Relaxed surfaces of HgIn4Te3 (P2/c)

Miller indices refer to the conventional cell with roughly a = 7.8 Å, b = 8.8 Å, c = 7.7 Å, beta = 109.1°. A slab's termination, or an adsorbate's site, needn't be the most stable one. Unless it was free, the lattice is the bulk crystal's, which may come from another functional.

A (10-1) slab with C added as an adsorbate (CHg4In16Te12), relaxed in RPBE with the first 16 atoms held:
33
Lattice="9.1208 0 0 0 9.1558 0 0 0 24.0885" pbc="T T F"
Te 8.004 3.441 5.634
Te 3.399 3.433 5.738
Te 3.366 7.995 5.782
Hg 7.986 7.969 5.793
In 5.634 5.647 5.926
In 5.642 1.258 5.972
In 1.217 5.627 6.083
In 1.21 1.265 6.156
In 7.971 3.47 8.799
In 3.509 7.928 8.847
In 3.504 3.502 9.046
Te 5.744 1.162 9.116
Te 1.174 5.711 9.133
Te 5.741 5.705 9.067
In 7.972 7.928 9.318
Hg 1.22 1.176 9.376
In 5.847 1.217 12.293
Te 3.461 3.446 12.399
In 5.879 5.584 12.385
In 1.125 5.751 12.46
Hg 3.552 7.882 12.532
Te 7.946 7.942 12.512
In 1.274 1.074 12.742
Te 8.15 3.369 12.672
In 3.187 3.885 15.274
Hg 5.713 1.693 15.516
Te 5.755 5.385 15.54
In 3.509 8.038 15.799
In 7.615 8.366 15.846
In 8.452 3.388 15.863
Te 1.337 6.029 15.907
Te 1.948 1.329 16.048
C 5.537 7.342 16.194

A (10-1) slab with N added as an adsorbate (Hg4In16NTe12), relaxed in RPBE with the first 16 atoms held:
33
Lattice="9.1208 0 0 0 9.1558 0 0 0 24.0885" pbc="T T F"
Te 8.004 3.441 5.634
Te 3.399 3.433 5.738
Te 3.366 7.995 5.782
Hg 7.986 7.969 5.793
In 5.634 5.647 5.926
In 5.642 1.258 5.972
In 1.217 5.627 6.083
In 1.21 1.265 6.156
In 7.971 3.47 8.799
In 3.509 7.928 8.847
In 3.504 3.502 9.046
Te 5.744 1.162 9.116
Te 1.174 5.711 9.133
Te 5.741 5.705 9.067
In 7.972 7.928 9.318
Hg 1.22 1.176 9.376
Hg 3.276 8.011 12.094
In 5.731 1.193 12.323
Te 3.385 3.492 12.509
Te 8.031 8.04 12.52
Te 8.011 3.37 12.554
In 1.023 5.656 12.573
In 5.777 5.727 12.588
In 1.205 1.236 12.723
In 3.39 7.637 15.24
In 3.376 3.965 15.412
In 8.002 3.277 15.705
In 7.63 8.056 15.682
Te 1.638 1.021 15.834
Hg 5.346 1.006 15.839
Te 1.08 5.662 15.821
Te 5.674 5.581 16.091
N 3.267 2.083 16.399

A (10-1) slab with N added as an adsorbate (Hg4In16NTe12), relaxed in RPBE with the first 16 atoms held:
33
Lattice="9.1208 0 0 0 9.1558 0 0 0 24.0885" pbc="T T F"
Te 8.004 3.441 5.634
Te 3.399 3.433 5.738
Te 3.366 7.995 5.782
Hg 7.986 7.969 5.793
In 5.634 5.647 5.926
In 5.642 1.258 5.972
In 1.217 5.627 6.083
In 1.21 1.265 6.156
In 7.971 3.47 8.799
In 3.509 7.928 8.847
In 3.504 3.502 9.046
Te 5.744 1.162 9.116
Te 1.174 5.711 9.133
Te 5.741 5.705 9.067
In 7.972 7.928 9.318
Hg 1.22 1.176 9.376
Hg 3.442 7.973 12.011
In 5.78 1.225 12.323
Te 3.542 3.558 12.504
Te 7.969 7.97 12.523
In 1.113 5.733 12.566
In 1.16 1.126 12.72
Te 8.02 3.455 12.757
In 5.845 5.631 12.954
In 3.696 7.593 15.111
N 5.552 6.193 15.166
In 3.075 3.484 15.368
Hg 5.88 0.983 15.66
Te 1.726 1.026 15.839
In 7.545 7.458 15.753
In 8.4 3.132 15.873
Te 1.301 5.711 15.878
Te 5.485 4.614 16.52

A (10-1) slab with O added as an adsorbate (Hg4In16OTe12), relaxed in RPBE with the first 16 atoms held:
33
Lattice="9.1208 0 0 0 9.1558 0 0 0 24.0885" pbc="T T F"
Te 8.004 3.441 5.634
Te 3.399 3.433 5.738
Te 3.366 7.995 5.782
Hg 7.986 7.969 5.793
In 5.634 5.647 5.926
In 5.642 1.258 5.972
In 1.217 5.627 6.083
In 1.21 1.265 6.156
In 7.971 3.47 8.799
In 3.509 7.928 8.847
In 3.504 3.502 9.046
Te 5.744 1.162 9.116
Te 1.174 5.711 9.133
Te 5.741 5.705 9.067
In 7.972 7.928 9.318
Hg 1.22 1.176 9.376
Hg 3.466 7.952 12.163
In 5.794 1.22 12.338
Te 3.459 3.443 12.503
In 1.134 5.707 12.5
Te 7.965 7.962 12.527
Te 8.017 3.458 12.586
In 1.076 1.141 12.699
In 5.753 5.658 12.895
In 2.917 3.459 15.348
In 3.63 7.956 15.371
In 8.074 7.819 15.665
Hg 5.948 1.137 15.797
In 8.159 3.498 15.782
Te 1.351 1.103 15.865
Te 1.386 5.815 15.919
Te 5.655 5.549 16.106
O 4.767 3.734 16.311

A (10-1) slab with CO added as an adsorbate (CHg4In16OTe12), relaxed in RPBE with the first 16 atoms held:
34
Lattice="9.1208 0 0 0 9.1558 0 0 0 24.0885" pbc="T T F"
Te 8.004 3.441 5.634
Te 3.399 3.433 5.738
Te 3.366 7.995 5.782
Hg 7.986 7.969 5.793
In 5.634 5.647 5.926
In 5.642 1.258 5.972
In 1.217 5.627 6.083
In 1.21 1.265 6.156
In 7.971 3.47 8.799
In 3.509 7.928 8.847
In 3.504 3.502 9.046
Te 5.744 1.162 9.116
Te 1.174 5.711 9.133
Te 5.741 5.705 9.067
In 7.972 7.928 9.318
Hg 1.22 1.176 9.376
In 5.714 1.244 12.293
Hg 3.361 8.013 12.299
Te 3.399 3.463 12.47
Te 7.951 3.464 12.508
Te 7.934 8.018 12.478
In 1.08 5.691 12.584
In 1.067 1.231 12.733
In 5.705 5.705 12.776
In 3.337 3.547 15.533
In 8.033 3.509 15.641
In 3.365 7.92 15.551
In 8.04 7.907 15.649
Te 1.182 1.179 15.819
Hg 5.677 1.202 15.801
Te 1.164 5.741 15.905
Te 5.675 5.715 15.977
C 3.551 7.619 19.731
O 3.485 7.003 20.687
